Relaxed structures: Fm-3m CaS(100) on I4/mmm K2MgH4(001)

1 cell of CaS(100) on 1 of K2MgH4(001), with [01-1] along [010]; the film is strained by −0.8% and −0.8% in the plane and +0.5% along its normal. The learned potential PET-MAD placed the film on the substrate, for up to three pairs of terminations. DFT then relaxed up to 6 Å on each side of the interface, with the rest of the substrate held and the rest of the film rigid, and the same atoms of each slab alone.

The interface (7 Ca, 12 H, 6 K, 3 Mg and 7 S atoms), relaxed in r2SCAN+rVV10:
35
Lattice="3.9862 0 0 0 3.9862 0 0 0 50.4" pbc="T T F"
K 1.99 1.988 6.604
H 3.979 3.982 6.568
Mg 3.985 0 8.542
H 1.991 0.004 8.557
H 0.003 1.993 8.562
K 1.987 1.989 10.478
H 3.983 3.985 10.546
H 1.993 1.993 13.248
K 0 0 13.298
H 1.993 0 15.247
H 0 1.993 15.247
Mg 1.993 1.993 15.247
K 0 0 17.196
H 1.993 1.993 17.245
H 0.003 3.979 19.939
K 1.995 1.989 19.993
H 0.005 1.985 21.915
Mg 0.005 3.978 21.936
H 1.998 3.979 21.915
K 1.998 1.982 23.781
H 0.006 3.976 23.986
Ca 0.007 3.967 26.744
S 2 1.973 26.768
Ca 2 1.971 29.59
S 0.007 3.964 29.578
S 1.999 1.97 32.427
Ca 0.006 3.963 32.427
Ca 1.999 1.97 35.284
S 0.006 3.963 35.284
S 1.999 1.97 38.142
Ca 0.006 3.963 38.142
Ca 2.001 1.969 41.006
S 0.007 3.962 40.971
Ca 0.009 3.96 43.773
S 2.002 1.968 43.854

The strained slab of Fm-3m CaS(100) alone (7 Ca and 7 S atoms), relaxed in r2SCAN+rVV10:
14
Lattice="3.9862 0 0 0 3.9862 0 0 0 30.24" pbc="T T F"
S 1.998 1.963 6.546
Ca 0.005 3.956 6.64
Ca 1.997 1.964 9.405
S 0.004 3.957 9.426
S 1.997 1.966 12.262
Ca 0.004 3.959 12.262
Ca 1.997 1.966 15.12
S 0.004 3.959 15.12
S 1.997 1.966 17.977
Ca 0.004 3.959 17.977
Ca 1.999 1.964 20.841
S 0.005 3.958 20.806
Ca 0.007 3.956 23.609
S 2 1.964 23.69
